Relaxed structures from a DFT study of these cases:
- W on Ga's site with added H near the interface of amorphous HfO2 on amorphous InGa3Zn2O8
- W on Ga's site near the interface of amorphous HfO2 on amorphous InGa3Zn2O8

They can include metastable forms and reference structures, such as a clean host or a free molecule. Learned potentials proposed many of the starting structures, and made any amorphous part.

A periodic cell (Ga29HHf40In10O160WZn20, charge +4), relaxed in r2SCAN:
261
Lattice="11 0 0 0 11 0 0 0 25.96" pbc="T T T"
O 6.197 8.506 0.045
Ga 0.851 5.015 0.083
O 0.585 1.394 0.44
Ga 1.784 9.431 0.558
O 4.278 10.928 0.633
O 4.535 5.806 0.722
Zn 4.839 1.802 0.902
O 10.254 5.939 0.851
O 0.37 8.231 1.037
O 3.346 8.438 0.974
In 9.77 2.489 1.072
O 7.788 9.98 1.316
O 1.784 5.735 1.593
Zn 7.351 0.877 1.696
O 7.17 5.814 1.741
Zn 2.606 3.829 1.85
Zn 5.687 4.472 1.792
Zn 7.026 8.052 1.768
In 9.833 9.892 1.802
O 1.069 10.433 1.995
O 3.188 1.951 2.06
O 6.271 2.595 2.131
Ga 4.483 9.766 2.086
Ga 1.421 1.333 2.158
Ga 8.99 5.719 2.23
O 0.729 3.148 2.413
In 3.567 6.709 2.45
Ga 0.57 6.912 2.393
O 9.345 0.949 2.523
O 8.857 7.717 2.467
O 9.041 3.851 2.575
O 5.8 0.061 2.854
O 5.276 8.117 2.86
O 4.057 4.574 2.985
Zn 7.526 3.164 3.5
O 10.474 5.904 3.515
O 1.753 7.874 3.49
O 3.368 10.263 3.493
Zn 4.141 1.098 3.632
Ga 0.091 4.146 3.84
Ga 1.534 9.826 3.773
O 10.285 9.695 4.001
O 1.151 0.833 4.113
Ga 6.692 10.645 4.367
In 10.017 0.845 4.549
In 9.042 8.096 4.514
O 3.783 6.626 4.624
Ga 3.446 4.355 4.692
O 1.624 4.603 4.849
Ga 5.437 7.837 4.754
O 7.071 8.899 4.78
O 3.624 2.357 5.027
O 10.162 2.994 5.004
O 6.575 3.753 5.024
O 8.006 0.709 5.159
O 8.617 6.287 5.468
Ga 2.586 7.811 5.496
O 5.514 0.374 5.639
O 1.648 9.383 5.615
Ga 7.15 5.226 5.83
In 1.982 1.369 5.994
O 4.301 8.648 6.024
O 6.053 6.65 6.088
Zn 5.16 2.847 6.188
O 3.962 4.484 6.498
O 10.942 0.602 6.634
O 10.075 7.963 6.606
Zn 0.148 9.592 6.729
Ga 10.487 3.267 6.762
Zn 1.838 4.993 6.813
Ga 4.598 10.245 6.793
Ga 7.162 0.621 6.864
O 10.702 5.155 6.933
Zn 4.409 6.307 7.041
O 1.298 3.023 7.217
O 2.333 6.883 7.208
H 6.986 7.469 7.212
W 9.432 6.411 7.338
O 3.091 0.16 7.351
O 6.42 2.215 7.519
O 8.04 5.041 7.52
O 8.528 10.711 7.834
O 7.66 7.635 7.931
O 6.067 10.354 7.946
O 9.415 2.471 7.966
Ga 10.021 0.691 8.358
Ga 7.545 9.358 8.749
O 0.442 9.933 8.657
In 7.713 3.397 8.87
Ga 2.332 10.435 8.896
Zn 5.388 1.453 9.041
O 4.46 6.415 8.978
Zn 1.667 2.815 9.057
O 3.777 2.826 9.128
O 9.892 6.52 9.063
Ga 2.538 7.158 9.218
O 3.331 8.94 9.355
Ga 4.139 4.582 9.628
O 2.274 5.334 9.655
O 1.8 0.866 9.854
O 6.083 4.489 9.866
O 6.998 1.852 10.149
In 6.277 6.599 10.089
Ga 10.772 8.999 10.135
O 8.947 9.183 10.108
O 4.417 0.322 10.191
O 9.872 0.894 10.217
O 6.377 8.804 10.215
O 1.103 7.749 10.448
O 8.792 4.017 10.645
Ga 4.698 9.581 10.61
Ga 9.455 5.755 10.765
O 1.146 3.091 10.852
Ga 8.221 0.835 11.074
In 3.32 1.918 11.074
O 8.069 6.832 11.081
Zn 0.567 0.624 11.277
O 3.658 4.106 11.491
Ga 1.781 4.805 11.493
Zn 7.141 3.433 11.702
O 10.899 5.274 11.719
Ga 7.887 8.736 11.659
O 5.167 6.652 11.861
O 0.208 9.697 11.868
In 10.232 3.066 12.135
O 7.567 10.56 12.186
O 4.477 9.317 12.362
Ga 1.11 8.016 12.454
O 8.296 1.998 12.551
Ga 4.796 5.067 12.601
O 2.064 6.356 12.743
O 2.975 1.048 12.86
O 0.103 1.329 13.002
O 6.043 3.865 13.138
Zn 5.683 8.018 13.223
O 1.365 3.813 13.332
O 10.547 7.43 13.35
O 7.584 8.143 13.342
Zn 10.357 10.421 13.483
Zn 3.406 10.225 13.601
O 9.673 4.16 13.839
Hf 0.166 5.533 13.88
O 2.096 8.644 14
Hf 7.381 0.824 14.142
Hf 1.835 2.082 14.162
O 4.191 5.283 14.335
Zn 8.955 7.544 14.56
Hf 3.116 6.965 14.694
O 8.862 10.684 14.724
O 5.721 1.896 14.944
O 4.885 7.926 14.962
O 0.318 10.559 15.13
Hf 5.325 3.843 15.227
O 6.11 10.482 15.216
O 1.582 5.748 15.326
O 8.504 2.128 15.352
O 3.028 10.867 15.383
O 3.209 2.87 15.484
O 9.966 5.955 15.59
O 7.063 4.925 15.663
O 0.69 1.987 15.814
Hf 8.909 4.131 15.79
Hf 9.978 0.852 16.09
O 7.986 7.884 16.178
Hf 1.52 9.449 16.192
Hf 4.695 0.636 16.286
Hf 6.172 8.774 16.396
O 2.683 7.706 16.588
O 10.943 8.1 16.774
O 10.937 4.078 16.98
Hf 0.584 6.172 17.052
Hf 1.885 3.022 17.195
O 5.258 4.053 17.219
O 4.737 9.832 17.5
O 9.98 10.419 17.538
O 5.468 7.238 17.619
O 6.04 1.23 17.696
O 8.425 4.32 17.756
Hf 9.079 8.522 17.807
O 3.51 1.802 17.856
O 9.597 1.889 17.863
Hf 6.789 5.607 17.858
O 2.08 10.141 17.917
O 2.131 4.885 17.996
O 7.354 9.646 17.991
Hf 3.659 8.123 18.414
O 1.082 1.848 18.666
O 8.197 6.855 18.735
Hf 5.275 2.832 18.86
Hf 10.082 3.689 18.886
O 10.744 5.795 18.908
O 1.68 7.59 19.042
Hf 10.162 0.508 19.243
Hf 6.552 0.055 19.312
Hf 2.702 0.519 19.343
O 6.159 4.729 19.54
O 3.849 6.447 19.627
O 10.107 8.446 19.591
O 6.969 2.133 19.858
Hf 1.798 5.687 19.913
O 4.675 0.991 20.017
O 3.45 9.483 20.021
O 8.456 10.863 20.142
O 0.814 10.807 20.216
O 0.763 3.973 20.349
O 8.914 4.56 20.319
O 4.156 3.486 20.442
O 9.909 2.139 20.465
Hf 9.444 6.538 20.465
Hf 0.906 8.804 20.526
O 6.2 9.836 20.951
O 2.396 1.605 21.173
Hf 4.745 5.381 21.169
Hf 7.595 3.372 21.292
O 0.395 6.821 21.31
O 8.069 7.751 21.364
Hf 0.612 2.362 21.514
O 2.688 5.676 21.746
Hf 4.42 9.12 21.838
Hf 8.136 9.697 21.829
Hf 4.231 2.063 22.004
O 5.289 7.25 22.001
O 10.292 9.485 21.988
O 6.623 4.99 22.05
O 2.308 8.519 22.083
O 4.276 0.029 22.544
O 6.232 2.229 22.555
O 9.102 5.795 22.57
O 8.716 2.853 22.934
O 4.23 4.025 22.902
Hf 7.213 6.774 22.961
Hf 1.667 6.862 23.042
O 0.567 3.52 23.161
O 0.443 1.015 23.264
O 7.085 8.839 23.467
O 8.68 10.821 23.511
Hf 9.717 4.378 23.812
Hf 10.696 10.234 23.757
O 4.189 8.966 24.018
O 3.199 1.807 24.086
O 0.464 8.326 24.07
Hf 7.142 2.303 24.414
O 3.07 6.364 24.442
O 0.29 5.892 24.453
O 5.765 6.046 24.482
Hf 3.93 10.915 24.55
Hf 1.286 2.201 24.696
O 6.096 0.419 24.763
Hf 4.156 4.545 24.756
O 8.393 6.92 24.812
O 8.08 4.071 25.038
O 1.899 10.433 25.003
Hf 7.499 10.003 25.121
Hf 4.585 7.532 25.351
Hf 10.194 7.476 25.373
O 5.47 3.127 25.484
O 10.724 3.581 25.533
O 9.641 9.525 25.503
O 2.377 3.87 25.686
Zn 7.232 5.629 25.765
O 8.257 1.402 25.909

A periodic cell (Ga29HHf40In10O160WZn20, charge +4), relaxed in r2SCAN:
261
Lattice="11 0 0 0 11 0 0 0 25.96" pbc="T T T"
Ga 0.754 5.014 0.197
O 0.533 1.339 0.484
Ga 1.831 9.427 0.548
O 4.279 10.97 0.632
O 4.502 5.808 0.732
O 0.608 8.089 0.782
Zn 4.802 1.854 0.905
O 10.112 5.942 0.935
O 3.406 8.474 0.987
In 9.723 2.486 1.133
O 7.768 9.814 1.305
Zn 7.303 0.8 1.631
In 9.871 9.97 1.649
O 1.695 5.718 1.678
O 7.251 6.014 1.69
Zn 6.955 8.005 1.682
Zn 2.596 3.864 1.876
Zn 5.732 4.574 1.867
O 1.048 10.36 2.05
O 3.15 1.977 2.068
O 6.166 2.65 2.129
Ga 4.528 9.787 2.065
Ga 1.401 1.316 2.186
O 0.685 3.106 2.447
Ga 0.384 7.036 2.403
O 9.353 0.839 2.529
Ga 8.927 5.551 2.524
In 3.463 6.743 2.468
O 8.813 3.695 2.593
O 9.706 8.095 2.583
O 5.854 0.108 2.825
O 5.278 8.14 2.845
O 4.064 4.632 2.992
O 10.558 5.77 3.548
O 1.74 7.908 3.476
O 3.464 10.334 3.494
Zn 4.209 1.205 3.596
Zn 7.412 2.869 3.644
Ga 1.693 9.839 3.809
Ga 0.287 4.144 3.93
O 1.184 0.808 4.138
O 8.131 6.246 4.215
Ga 6.745 10.748 4.357
In 8.991 8.15 4.522
In 10.02 0.938 4.568
O 3.818 6.673 4.647
Ga 3.587 4.405 4.735
Ga 5.481 7.897 4.727
O 7.073 9.011 4.75
O 10.081 9.88 4.839
O 1.769 4.594 4.926
O 7.928 1.062 5.034
O 10.272 3.015 5.038
O 6.409 3.799 4.979
O 3.727 2.398 5.056
Ga 7.166 5.337 5.444
Ga 2.619 7.832 5.56
O 5.595 0.373 5.685
O 1.691 9.412 5.652
In 2.084 1.404 5.98
O 6.189 6.751 6.055
O 4.356 8.654 6.059
Zn 5.198 2.934 6.329
O 9.887 7.688 6.498
O 4.044 4.564 6.567
Zn 10.976 9.705 6.56
Ga 7.218 0.701 6.845
O 0.015 0.924 6.799
Ga 10.656 3.085 6.814
Ga 4.679 10.242 6.82
Zn 1.969 4.997 6.906
O 10.796 5.08 6.92
Zn 4.558 6.392 7.017
O 8.138 5.118 7.125
O 2.379 6.916 7.235
O 3.182 0.195 7.339
O 1.484 3.069 7.261
H 7.041 7.41 7.314
W 9.529 6.228 7.468
O 6.476 2.244 7.562
O 8.634 10.718 7.694
O 6.124 10.387 8.003
O 9.458 2.633 8.093
O 7.63 7.568 8.107
Ga 9.969 0.82 8.455
O 0.514 9.798 8.486
Ga 2.299 10.359 8.75
Ga 7.636 9.409 8.758
O 4.553 6.5 8.948
Zn 1.924 2.59 9.02
Zn 5.559 1.27 9.084
O 3.976 2.758 9.137
In 7.717 3.273 9.081
O 10.011 6.355 9.161
Ga 2.689 7.192 9.177
O 3.467 9.025 9.321
Ga 4.29 4.562 9.527
O 6.207 4.583 9.61
O 2.45 5.323 9.568
O 7.427 1.322 9.789
O 1.999 0.742 9.874
In 6.39 6.674 9.99
Ga 10.906 8.944 10.035
O 9.086 9.051 9.96
O 10.13 0.961 10.31
O 6.516 8.887 10.323
O 1.245 7.686 10.374
O 4.798 0.427 10.578
Ga 4.766 9.615 10.648
O 1.472 3.076 10.823
O 8.855 3.888 10.838
Ga 9.528 5.643 10.857
In 3.486 1.938 11.141
O 8.158 6.734 11.107
Ga 8.425 0.764 11.176
Zn 0.893 0.404 11.432
Ga 1.973 4.867 11.352
O 3.836 4.112 11.459
O 0.064 5.141 11.633
Ga 8.098 8.588 11.639
O 5.297 6.612 11.79
O 0.3 9.575 11.803
In 10.61 2.969 11.92
O 8.455 10.304 12.263
Ga 1.105 7.947 12.422
O 4.41 9.197 12.358
O 7.846 1.752 12.632
Zn 7.853 3.708 12.633
Ga 4.954 5.06 12.588
O 2.712 0.871 12.713
O 2.086 6.284 12.722
O 10.972 1.236 12.987
O 10.515 7.263 13.211
Zn 5.693 7.972 13.19
O 6.148 3.927 13.319
O 7.577 8.065 13.326
O 1.234 3.606 13.424
Zn 10.071 10.395 13.407
O 9.499 4.132 13.646
Zn 3.355 10.146 13.569
Hf 0.175 5.39 13.815
O 2.032 8.58 14.018
Hf 1.755 1.84 14.251
O 4.137 5.242 14.266
Hf 7.248 0.877 14.357
Zn 8.919 7.432 14.539
Hf 3.082 6.923 14.685
O 4.862 7.855 14.938
O 0.155 10.479 15.013
O 8.627 10.661 15.015
O 5.59 1.91 15.06
O 5.887 10.451 15.171
Hf 5.221 3.863 15.28
O 1.538 5.696 15.293
O 2.863 10.956 15.275
O 8.453 2.182 15.4
O 3.093 2.823 15.48
O 9.942 5.882 15.495
O 6.999 4.934 15.735
Hf 8.853 4.144 15.839
O 0.615 1.863 15.891
Hf 9.879 0.788 16.143
Hf 1.377 9.413 16.144
O 7.932 7.819 16.173
Hf 4.541 0.587 16.333
Hf 6.129 8.751 16.356
O 2.598 7.689 16.564
O 10.862 8.039 16.724
O 10.862 4.033 16.951
Hf 0.543 6.127 17.025
Hf 1.81 2.987 17.197
O 5.152 4.078 17.258
O 4.667 9.799 17.471
O 5.413 7.24 17.605
O 10.038 10.36 17.573
O 5.957 1.21 17.681
O 8.38 4.3 17.772
Hf 9.016 8.498 17.795
O 2.048 10.155 17.826
O 3.432 1.783 17.863
O 9.498 1.83 17.912
Hf 6.723 5.608 17.872
O 7.312 9.651 17.938
O 2.064 4.861 17.972
Hf 3.587 8.104 18.391
O 1.002 1.847 18.69
O 8.137 6.84 18.737
Hf 5.217 2.816 18.873
Hf 10.045 3.638 18.906
O 10.685 5.751 18.877
O 1.613 7.565 19.01
Hf 6.493 0.043 19.297
Hf 2.641 0.48 19.344
Hf 10.117 0.47 19.283
O 6.107 4.707 19.551
O 3.788 6.427 19.611
O 10.053 8.393 19.57
O 6.912 2.112 19.861
Hf 1.746 5.666 19.9
O 4.618 0.964 20.003
O 3.378 9.461 19.998
O 8.389 10.835 20.122
O 0.796 10.753 20.186
O 8.871 4.516 20.319
O 4.098 3.459 20.446
O 0.709 3.957 20.356
O 9.88 2.1 20.506
Hf 9.398 6.495 20.458
Hf 0.852 8.759 20.523
O 6.138 9.789 20.901
O 2.347 1.573 21.176
Hf 4.689 5.359 21.174
Hf 7.545 3.344 21.312
O 0.342 6.777 21.289
O 8.036 7.705 21.365
Hf 0.582 2.355 21.546
O 2.629 5.638 21.729
Hf 4.365 9.089 21.837
Hf 8.075 9.654 21.796
O 10.241 9.499 21.913
Hf 4.179 2.047 22.02
O 5.231 7.219 21.997
O 6.574 4.963 22.051
O 2.268 8.461 22.059
O 4.251 0.009 22.535
O 6.186 2.206 22.562
O 9.057 5.741 22.589
O 8.676 2.815 22.946
O 4.179 4.012 22.905
Hf 7.164 6.742 22.971
Hf 1.611 6.812 23.046
O 0.543 3.5 23.195
O 0.405 1.003 23.285
O 6.986 8.826 23.404
O 8.645 10.756 23.482
Hf 10.655 10.205 23.707
Hf 9.692 4.337 23.835
O 0.361 8.279 23.953
O 4.117 8.947 24.003
O 3.163 1.79 24.079
Hf 7.107 2.264 24.421
O 3.036 6.337 24.415
O 0.248 5.852 24.502
O 5.746 6.016 24.497
Hf 3.922 10.899 24.547
O 6.102 0.365 24.744
Hf 1.258 2.173 24.746
Hf 4.115 4.515 24.773
O 8.339 7 24.79
O 8.052 4.041 25.047
O 1.897 10.448 25.005
Hf 7.465 9.918 25.08
Hf 4.53 7.497 25.339
O 5.44 3.083 25.423
Hf 10.19 7.446 25.376
O 9.654 9.531 25.484
O 10.689 3.549 25.579
O 2.331 3.86 25.71
Zn 7.284 5.633 25.76
O 8.224 1.36 25.948
O 6.119 8.521 25.93

A periodic cell (Ga29HHf40In10O160WZn20, charge +3, net moment 1 μB), relaxed in r2SCAN:
261
Lattice="11 0 0 0 11 0 0 0 25.96" pbc="T T T"
O 6.204 8.5 0.036
Ga 0.842 5.011 0.079
O 0.59 1.4 0.434
Ga 1.785 9.43 0.555
O 4.286 10.937 0.63
O 4.528 5.806 0.727
O 10.237 5.93 0.828
Zn 4.84 1.813 0.919
O 0.374 8.224 1.013
O 3.353 8.445 0.963
In 9.771 2.493 1.08
O 7.781 9.991 1.303
O 1.783 5.735 1.571
Zn 7.353 0.888 1.704
O 7.167 5.825 1.74
Zn 5.681 4.494 1.83
Zn 7.024 8.062 1.777
In 9.828 9.893 1.804
Zn 2.595 3.842 1.862
O 1.072 10.438 1.976
O 3.186 1.966 2.061
O 6.272 2.613 2.124
Ga 4.487 9.774 2.09
Ga 1.422 1.335 2.161
Ga 8.989 5.725 2.23
O 0.716 3.152 2.405
Ga 0.576 6.916 2.379
O 8.866 7.728 2.446
O 9.334 0.955 2.519
In 3.556 6.727 2.471
O 9.026 3.855 2.568
O 5.801 0.071 2.86
O 5.277 8.123 2.857
O 4.043 4.594 3.002
O 1.764 7.881 3.446
Zn 7.521 3.175 3.518
O 10.482 5.903 3.485
O 3.358 10.269 3.479
Zn 4.129 1.093 3.646
Ga 0.079 4.145 3.848
Ga 1.518 9.818 3.761
O 10.307 9.703 3.955
O 1.153 0.838 4.1
Ga 6.694 10.642 4.374
In 9.065 8.076 4.509
In 10.019 0.846 4.555
O 3.789 6.663 4.638
Ga 3.431 4.331 4.707
O 1.62 4.617 4.827
Ga 5.46 7.831 4.768
O 7.084 8.895 4.755
O 3.613 2.35 5.032
O 10.168 2.986 5.008
O 6.544 3.77 5.014
O 8.007 0.711 5.159
O 8.636 6.241 5.425
Ga 2.635 7.848 5.543
O 5.521 0.379 5.644
O 1.666 9.39 5.603
Ga 7.189 5.211 5.857
In 1.948 1.38 6.001
O 4.339 8.677 6.036
O 6.064 6.639 6.098
Zn 5.154 2.865 6.194
O 3.934 4.477 6.504
O 10.03 8.037 6.463
O 10.939 0.554 6.621
Zn 0.136 9.566 6.707
Ga 10.44 3.366 6.775
Zn 1.753 5.052 6.797
Ga 4.596 10.273 6.811
Ga 7.162 0.644 6.868
O 10.752 5.182 6.975
Zn 4.428 6.272 7.046
O 1.267 3.005 7.21
O 2.374 6.913 7.234
H 6.966 7.478 7.248
O 3.075 0.164 7.358
W 9.408 6.493 7.353
O 6.406 2.226 7.521
O 8.045 4.984 7.52
O 9.411 2.445 7.941
O 8.506 10.726 7.85
O 7.628 7.67 7.971
O 6.043 10.401 7.985
Ga 10.019 0.694 8.335
O 0.433 9.899 8.655
Ga 7.523 9.386 8.769
In 7.733 3.401 8.856
Ga 2.291 10.408 8.874
Zn 5.397 1.451 9.05
Zn 1.674 2.813 9.036
O 4.49 6.408 8.984
O 3.78 2.83 9.137
O 9.888 6.531 9.101
Ga 2.568 7.165 9.226
O 3.346 8.958 9.36
Ga 4.152 4.581 9.648
O 2.304 5.353 9.687
O 1.822 0.842 9.862
O 6.091 4.479 9.918
O 7.022 1.857 10.14
In 6.305 6.6 10.087
Ga 10.757 8.96 10.128
O 8.937 9.195 10.127
O 9.88 0.896 10.208
O 6.371 8.814 10.246
O 4.486 0.36 10.282
O 1.13 7.759 10.466
Ga 4.694 9.598 10.627
O 8.804 4.013 10.651
Ga 9.464 5.755 10.745
O 1.163 3.087 10.841
Ga 8.23 0.833 11.068
In 3.312 1.919 11.08
O 8.072 6.823 11.13
Zn 0.561 0.606 11.261
O 3.663 4.095 11.513
Ga 1.786 4.805 11.492
Zn 7.123 3.428 11.672
O 10.904 5.27 11.726
Ga 7.882 8.733 11.671
O 5.175 6.645 11.861
O 0.194 9.688 11.869
In 10.227 3.068 12.112
O 7.57 10.568 12.197
O 4.439 9.287 12.37
Ga 1.111 8.019 12.457
O 8.294 1.999 12.551
Ga 4.814 5.061 12.6
O 2.065 6.359 12.758
O 2.971 1.047 12.877
O 0.103 1.333 12.99
O 6.061 3.864 13.148
Zn 5.673 8.01 13.219
O 1.376 3.818 13.328
O 10.547 7.428 13.359
O 7.57 8.167 13.366
Zn 10.357 10.424 13.478
Zn 3.396 10.226 13.604
O 9.691 4.143 13.847
Hf 0.168 5.529 13.876
O 2.084 8.641 14.019
Hf 7.386 0.821 14.128
Hf 1.823 2.089 14.15
O 4.195 5.277 14.336
Zn 8.951 7.541 14.555
Hf 3.114 6.955 14.691
O 8.865 10.684 14.723
O 5.721 1.888 14.935
O 4.881 7.917 14.967
O 0.321 10.56 15.128
Hf 5.33 3.837 15.219
O 6.111 10.478 15.218
O 1.583 5.736 15.329
O 8.503 2.125 15.353
O 3.038 10.841 15.399
O 3.21 2.857 15.485
O 9.967 5.951 15.592
O 7.066 4.923 15.665
O 0.687 1.986 15.811
Hf 8.913 4.127 15.786
Hf 9.977 0.849 16.087
O 7.984 7.871 16.181
Hf 1.521 9.442 16.185
Hf 4.699 0.634 16.279
Hf 6.172 8.768 16.39
O 2.679 7.694 16.591
O 10.942 8.093 16.774
O 10.937 4.071 16.981
Hf 0.584 6.167 17.049
Hf 1.887 3.014 17.189
O 5.263 4.046 17.217
O 4.748 9.827 17.511
O 9.983 10.412 17.535
O 5.469 7.233 17.62
O 6.042 1.227 17.692
O 8.426 4.314 17.756
Hf 9.079 8.515 17.805
O 3.511 1.798 17.857
O 9.595 1.882 17.863
Hf 6.789 5.601 17.853
O 2.087 10.125 17.918
O 2.132 4.876 17.995
O 7.359 9.641 17.987
Hf 3.658 8.121 18.411
O 1.083 1.834 18.658
O 8.198 6.848 18.735
Hf 5.274 2.826 18.859
Hf 10.082 3.683 18.884
O 10.744 5.789 18.907
O 1.679 7.585 19.043
Hf 10.162 0.5 19.241
Hf 6.549 0.047 19.305
Hf 2.703 0.51 19.339
O 6.159 4.722 19.538
O 3.847 6.441 19.625
O 10.107 8.441 19.589
O 6.969 2.127 19.853
Hf 1.797 5.681 19.91
O 4.675 0.984 20.013
O 3.448 9.477 20.024
O 8.454 10.858 20.137
O 0.815 10.8 20.213
O 0.764 3.964 20.343
O 8.915 4.554 20.319
O 4.157 3.481 20.443
O 9.911 2.131 20.462
Hf 9.443 6.532 20.465
Hf 0.907 8.798 20.526
O 6.198 9.83 20.946
O 2.396 1.601 21.167
Hf 4.742 5.377 21.17
Hf 7.588 3.369 21.289
O 0.394 6.816 21.308
O 8.067 7.747 21.361
Hf 0.612 2.354 21.513
O 2.685 5.67 21.743
Hf 4.42 9.117 21.841
Hf 8.135 9.693 21.826
Hf 4.228 2.061 22.009
O 6.62 4.988 22.048
O 5.286 7.246 21.998
O 10.291 9.484 21.982
O 2.308 8.514 22.083
O 4.277 0.026 22.543
O 6.229 2.227 22.547
O 9.1 5.794 22.563
O 8.713 2.851 22.925
O 4.227 4.024 22.904
Hf 7.21 6.773 22.963
Hf 1.667 6.856 23.044
O 0.562 3.518 23.153
O 0.441 1.012 23.259
O 7.083 8.838 23.459
O 8.681 10.818 23.504
Hf 9.711 4.376 23.808
Hf 10.695 10.231 23.754
O 4.194 8.964 24.019
O 3.195 1.8 24.074
O 0.457 8.32 24.057
Hf 7.136 2.302 24.414
O 0.288 5.888 24.442
O 3.072 6.367 24.436
O 5.763 6.043 24.482
Hf 3.93 10.913 24.552
O 6.096 0.415 24.749
Hf 1.285 2.202 24.694
Hf 4.157 4.546 24.761
O 8.387 6.918 24.802
O 8.069 4.076 25.024
O 1.9 10.427 24.994
Hf 7.497 10.004 25.12
Hf 4.584 7.532 25.361
Hf 10.19 7.473 25.367
O 5.463 3.116 25.467
O 10.716 3.576 25.523
O 9.639 9.524 25.495
O 2.373 3.868 25.672
Zn 7.228 5.63 25.771
O 8.255 1.409 25.902
